Relaxed structures from a DFT study of cyclo[C(CHCH3)CHCHCHCH] adsorbed on Al-terminated RuAl(100) precovered with 7.4 Al per nm²

They can include metastable forms and reference structures, such as a clean host or a free molecule. Learned potentials proposed many of the starting structures, and made any amorphous part.

A slab (Al56C7H8Ru36), relaxed in rev-vdW-DF2 with the first 48 atoms held:
107
Lattice="10.7907 0 0 -4.1503 9.9606 0 0 0 27.5" pbc="T T F"
Al 0 0 6
Al 4.15 0.83 6
Al 8.3 1.66 6
Al 1.66 2.49 6
Al 5.81 3.32 6
Al -0.83 4.15 6
Al 3.32 4.98 6
Al 7.471 5.81 6
Al 0.83 6.64 6
Al 4.98 7.471 6
Al -1.66 8.3 6
Al 2.49 9.131 6
Ru 2.075 0.415 7.496
Ru 6.225 1.245 7.496
Ru -0.415 2.075 7.496
Ru 3.735 2.905 7.496
Ru 7.886 3.735 7.496
Ru 1.245 4.565 7.496
Ru 5.395 5.395 7.496
Ru -1.245 6.225 7.496
Ru 2.905 7.056 7.496
Ru 7.055 7.886 7.496
Ru 0.415 8.716 7.496
Ru 4.565 9.546 7.496
Al 0 0 8.993
Al 4.15 0.83 8.993
Al 8.3 1.66 8.993
Al 1.66 2.49 8.993
Al 5.81 3.32 8.993
Al -0.83 4.15 8.993
Al 3.32 4.98 8.993
Al 7.471 5.81 8.993
Al 0.83 6.64 8.993
Al 4.98 7.471 8.993
Al -1.66 8.3 8.993
Al 2.49 9.131 8.993
Ru 2.075 0.415 10.489
Ru 6.225 1.245 10.489
Ru -0.415 2.075 10.489
Ru 3.735 2.905 10.489
Ru 7.886 3.735 10.489
Ru 1.245 4.565 10.489
Ru 5.395 5.395 10.489
Ru -1.245 6.225 10.489
Ru 2.905 7.056 10.489
Ru 7.055 7.886 10.489
Ru 0.415 8.716 10.489
Ru 4.565 9.546 10.489
Al 8.302 1.655 11.945
Al -0.802 4.13 11.921
Al 0.839 6.64 11.944
Al 2.476 9.142 11.944
Al 4.111 0.859 12.03
Al 1.71 2.455 12.042
Al 5.764 3.326 11.992
Al 3.338 4.947 11.996
Al 7.443 5.825 11.956
Al 4.991 7.463 11.955
Al -1.681 8.341 11.99
Al -4.111 9.958 11.995
Ru 7.919 3.732 13.424
Ru -1.228 6.192 13.416
Ru 6.225 1.27 13.503
Ru -0.404 2.072 13.487
Ru 1.252 4.55 13.492
Ru 5.391 5.398 13.543
Ru 2.887 7.059 13.459
Ru 7.052 7.885 13.534
Ru 0.398 8.71 13.496
Ru 4.556 9.57 13.457
Ru 2.055 0.416 13.817
Ru 3.715 2.924 13.805
Al -0.836 4.153 14.712
Al 4.938 7.507 14.738
Al 2.491 9.138 14.725
Al 8.341 1.696 14.812
Al 5.997 3.362 14.828
Al 7.538 5.767 14.795
Al 0.819 6.596 14.79
Al -1.621 8.092 14.823
Al 10.687 0.017 14.885
Al 4.22 0.788 14.898
Al 3.253 5.071 14.889
Al 1.5 2.581 15.1
Al 6.301 1.169 16.628
Al 5.409 5.527 16.561
Al 6.949 7.82 16.56
Al 0.547 8.655 16.616
Al 4.243 3.047 16.66
Al 2.935 7.199 16.683
Al 4.46 9.503 16.687
Al -1.946 9.809 16.654
H -0.523 4.441 17.035
H 0.032 2.048 17.182
C 0.879 2.757 17.195
H 1.136 4.939 17.399
C 0.395 4.147 17.589
C 1.943 2.232 18.014
C 2.028 0.863 18.48
C 3.143 2.913 18.459
H 3.111 3.989 18.672
H 0.112 4.189 18.657
H 1.091 0.368 18.765
C 3.215 0.775 19.341
C 3.858 1.975 19.34
H 4.782 2.213 19.866
H -0.621 9.835 19.867

A slab (Al56C7H8Ru36), relaxed in rev-vdW-DF2 with the first 48 atoms held:
107
Lattice="10.7907 0 0 -4.1503 9.9606 0 0 0 27.5" pbc="T T F"
Al 0 0 6
Al 4.15 0.83 6
Al 8.3 1.66 6
Al 1.66 2.49 6
Al 5.81 3.32 6
Al -0.83 4.15 6
Al 3.32 4.98 6
Al 7.471 5.81 6
Al 0.83 6.64 6
Al 4.98 7.471 6
Al -1.66 8.3 6
Al 2.49 9.131 6
Ru 2.075 0.415 7.496
Ru 6.225 1.245 7.496
Ru -0.415 2.075 7.496
Ru 3.735 2.905 7.496
Ru 7.886 3.735 7.496
Ru 1.245 4.565 7.496
Ru 5.395 5.395 7.496
Ru -1.245 6.225 7.496
Ru 2.905 7.056 7.496
Ru 7.055 7.886 7.496
Ru 0.415 8.716 7.496
Ru 4.565 9.546 7.496
Al 0 0 8.993
Al 4.15 0.83 8.993
Al 8.3 1.66 8.993
Al 1.66 2.49 8.993
Al 5.81 3.32 8.993
Al -0.83 4.15 8.993
Al 3.32 4.98 8.993
Al 7.471 5.81 8.993
Al 0.83 6.64 8.993
Al 4.98 7.471 8.993
Al -1.66 8.3 8.993
Al 2.49 9.131 8.993
Ru 2.075 0.415 10.489
Ru 6.225 1.245 10.489
Ru -0.415 2.075 10.489
Ru 3.735 2.905 10.489
Ru 7.886 3.735 10.489
Ru 1.245 4.565 10.489
Ru 5.395 5.395 10.489
Ru -1.245 6.225 10.489
Ru 2.905 7.056 10.489
Ru 7.055 7.886 10.489
Ru 0.415 8.716 10.489
Ru 4.565 9.546 10.489
Al 8.308 1.659 11.948
Al -0.85 4.166 11.944
Al 2.507 9.119 11.941
Al 4.14 0.837 11.951
Al 1.675 2.484 11.97
Al 5.805 3.348 11.986
Al 3.326 4.968 11.99
Al 7.439 5.834 12
Al 0.834 6.631 11.952
Al 5.01 7.449 12.003
Al -1.685 8.291 11.986
Al -4.136 9.957 11.985
Ru 2.079 0.41 13.524
Ru 6.247 1.241 13.452
Ru -0.433 2.151 13.48
Ru 3.741 2.902 13.533
Ru 7.911 3.731 13.489
Ru 1.164 4.552 13.493
Ru -1.23 6.2 13.502
Ru 2.902 7.03 13.5
Ru 0.429 8.694 13.454
Ru 4.588 9.559 13.493
Ru 5.374 5.371 13.708
Ru 7.072 7.916 13.702
Al 4.187 0.801 14.728
Al 2.5 9.128 14.718
Al -0.032 0.2 14.828
Al 8.311 1.689 14.818
Al 1.626 2.507 14.826
Al 5.898 3.245 14.85
Al 3.124 4.934 14.831
Al 7.55 5.758 14.799
Al 0.807 6.621 14.829
Al 4.932 7.51 14.832
Al -1.558 8.258 14.85
Al -0.877 4.166 15.081
Al 2.21 0.399 16.587
Al 6.227 1.091 16.646
Al 3.812 2.783 16.577
Al 4.996 5.319 16.598
Al 2.889 7.165 16.631
Al 6.983 8.275 16.593
Al 4.476 9.547 16.63
Al 0.562 8.784 16.658
C -1.118 4.141 17.155
H 9.397 3.084 17.343
H 0.981 3.763 17.642
C 8.538 4.988 17.592
H 0.542 5.476 17.701
H -1.347 7.01 17.805
H 6.924 3.504 17.937
C 0.173 4.459 17.919
C 7.231 4.55 17.924
C -2.236 6.379 17.857
C 7.246 6.858 18.213
C 6.379 5.654 18.252
H 0.03 4.39 19.013
H 5.595 5.571 19.014
H 7.119 7.625 18.988

A slab (Al56C7H8Ru36), relaxed in rev-vdW-DF2 with the first 48 atoms held:
107
Lattice="10.7907 0 0 -4.1503 9.9606 0 0 0 27.5" pbc="T T F"
Al 0 0 6
Al 4.15 0.83 6
Al 8.3 1.66 6
Al 1.66 2.49 6
Al 5.81 3.32 6
Al -0.83 4.15 6
Al 3.32 4.98 6
Al 7.471 5.81 6
Al 0.83 6.64 6
Al 4.98 7.471 6
Al -1.66 8.3 6
Al 2.49 9.131 6
Ru 2.075 0.415 7.496
Ru 6.225 1.245 7.496
Ru -0.415 2.075 7.496
Ru 3.735 2.905 7.496
Ru 7.886 3.735 7.496
Ru 1.245 4.565 7.496
Ru 5.395 5.395 7.496
Ru -1.245 6.225 7.496
Ru 2.905 7.056 7.496
Ru 7.055 7.886 7.496
Ru 0.415 8.716 7.496
Ru 4.565 9.546 7.496
Al 0 0 8.993
Al 4.15 0.83 8.993
Al 8.3 1.66 8.993
Al 1.66 2.49 8.993
Al 5.81 3.32 8.993
Al -0.83 4.15 8.993
Al 3.32 4.98 8.993
Al 7.471 5.81 8.993
Al 0.83 6.64 8.993
Al 4.98 7.471 8.993
Al -1.66 8.3 8.993
Al 2.49 9.131 8.993
Ru 2.075 0.415 10.489
Ru 6.225 1.245 10.489
Ru -0.415 2.075 10.489
Ru 3.735 2.905 10.489
Ru 7.886 3.735 10.489
Ru 1.245 4.565 10.489
Ru 5.395 5.395 10.489
Ru -1.245 6.225 10.489
Ru 2.905 7.056 10.489
Ru 7.055 7.886 10.489
Ru 0.415 8.716 10.489
Ru 4.565 9.546 10.489
Al 0.005 0.001 11.985
Al 4.136 0.834 11.958
Al 8.317 1.653 11.965
Al 1.665 2.475 11.978
Al 5.802 3.346 11.977
Al -0.844 4.146 11.953
Al 3.336 4.981 11.98
Al 7.448 5.814 11.979
Al 0.834 6.639 11.956
Al 4.984 7.465 11.998
Al -1.672 8.31 11.97
Al 2.51 9.121 11.958
Ru 6.252 1.257 13.457
Ru -0.423 2.072 13.517
Ru 3.739 2.913 13.526
Ru 7.886 3.736 13.505
Ru 1.213 4.569 13.467
Ru -1.242 6.227 13.513
Ru 2.905 7.039 13.522
Ru 7.071 7.898 13.522
Ru 0.403 8.688 13.467
Ru 2.079 0.42 13.58
Ru 4.585 9.557 13.573
Ru 5.377 5.383 13.651
Al 4.214 0.813 14.724
Al 2.453 9.134 14.724
Al 1.618 2.541 14.832
Al -0.836 4.145 14.774
Al 3.188 4.953 14.847
Al 7.502 5.823 14.79
Al 0.812 6.62 14.843
Al 0.014 0.015 14.889
Al 8.303 1.704 14.862
Al 5.859 3.28 14.861
Al 5.014 7.494 14.859
Al -1.651 8.27 14.866
Al 2.283 0.501 16.596
Al 3.779 2.83 16.55
Al 2.871 7.153 16.587
Al 4.325 9.541 16.646
Al 6.176 1.157 16.674
Al 0.484 8.767 16.664
Al 4.957 5.35 16.758
Al 6.753 9.27 17.593
H 7.148 5.167 18.098
C 6.14 5.49 18.42
H -2.402 7.375 18.649
C 7.386 7.702 18.928
C 6.231 6.865 18.973
H 5.64 3.458 19.077
C 5.611 4.488 19.466
C 5.224 7.568 19.684
C -3.714 8.933 19.661
H 4.57 4.704 19.753
H 4.204 7.22 19.839
H -2.979 9.65 20.022
C 5.728 8.809 20.098
H 6.221 4.525 20.384
H 5.175 9.576 20.637

A slab (Al56C7H8Ru36), relaxed in rev-vdW-DF2 with the first 48 atoms held:
107
Lattice="10.7907 0 0 -4.1503 9.9606 0 0 0 27.5" pbc="T T F"
Al 0 0 6
Al 4.15 0.83 6
Al 8.3 1.66 6
Al 1.66 2.49 6
Al 5.81 3.32 6
Al -0.83 4.15 6
Al 3.32 4.98 6
Al 7.471 5.81 6
Al 0.83 6.64 6
Al 4.98 7.471 6
Al -1.66 8.3 6
Al 2.49 9.131 6
Ru 2.075 0.415 7.496
Ru 6.225 1.245 7.496
Ru -0.415 2.075 7.496
Ru 3.735 2.905 7.496
Ru 7.886 3.735 7.496
Ru 1.245 4.565 7.496
Ru 5.395 5.395 7.496
Ru -1.245 6.225 7.496
Ru 2.905 7.056 7.496
Ru 7.055 7.886 7.496
Ru 0.415 8.716 7.496
Ru 4.565 9.546 7.496
Al 0 0 8.993
Al 4.15 0.83 8.993
Al 8.3 1.66 8.993
Al 1.66 2.49 8.993
Al 5.81 3.32 8.993
Al -0.83 4.15 8.993
Al 3.32 4.98 8.993
Al 7.471 5.81 8.993
Al 0.83 6.64 8.993
Al 4.98 7.471 8.993
Al -1.66 8.3 8.993
Al 2.49 9.131 8.993
Ru 2.075 0.415 10.489
Ru 6.225 1.245 10.489
Ru -0.415 2.075 10.489
Ru 3.735 2.905 10.489
Ru 7.886 3.735 10.489
Ru 1.245 4.565 10.489
Ru 5.395 5.395 10.489
Ru -1.245 6.225 10.489
Ru 2.905 7.056 10.489
Ru 7.055 7.886 10.489
Ru 0.415 8.716 10.489
Ru 4.565 9.546 10.489
Al 4.136 0.838 11.949
Al 2.509 9.12 11.943
Al 8.316 1.659 11.954
Al 1.669 2.48 11.972
Al 5.809 3.348 11.976
Al -0.827 4.165 11.954
Al 3.326 4.976 11.984
Al 7.43 5.841 12.021
Al 0.822 6.627 11.962
Al 5.01 7.461 12.007
Al -1.698 8.287 11.997
Al -4.136 9.946 12.002
Ru 6.248 1.249 13.444
Ru 0.415 8.704 13.441
Ru 2.076 0.403 13.532
Ru -0.423 2.14 13.488
Ru 3.734 2.899 13.517
Ru 7.931 3.748 13.48
Ru 1.207 4.56 13.498
Ru -1.269 6.186 13.508
Ru 2.89 7.047 13.504
Ru 4.591 9.556 13.508
Ru 5.373 5.382 13.609
Ru 7.074 7.881 13.745
Al 4.189 0.807 14.73
Al 2.487 9.151 14.719
Al 8.315 1.709 14.814
Al 1.638 2.51 14.835
Al 5.858 3.287 14.797
Al 3.207 4.955 14.841
Al 0.781 6.629 14.808
Al -0.024 0.17 14.862
Al 4.932 7.467 14.852
Al -1.565 8.237 14.873
Al 7.485 5.685 15.019
Al -0.791 4.189 15.072
Al 2.214 0.427 16.589
Al 6.227 1.142 16.644
Al 3.83 2.81 16.614
Al 2.796 7.251 16.624
Al 0.504 8.804 16.65
Al 4.487 9.578 16.602
Al 7.02 8.305 16.721
H 7.258 3.823 16.904
Al 4.769 5.464 16.894
C 7.456 4.903 17.008
C -0.881 4.322 17.172
H -1.224 3.282 17.363
C -1.989 5.222 17.495
H 1.196 3.857 17.66
H 0.81 5.588 17.718
C 0.412 4.581 17.929
C 6.484 5.652 17.908
C -2.068 6.429 18.172
C 7.316 6.912 18.227
H -1.226 6.971 18.607
H 6.353 5.082 18.857
H 0.259 4.517 19.022
H 7.031 7.445 19.147
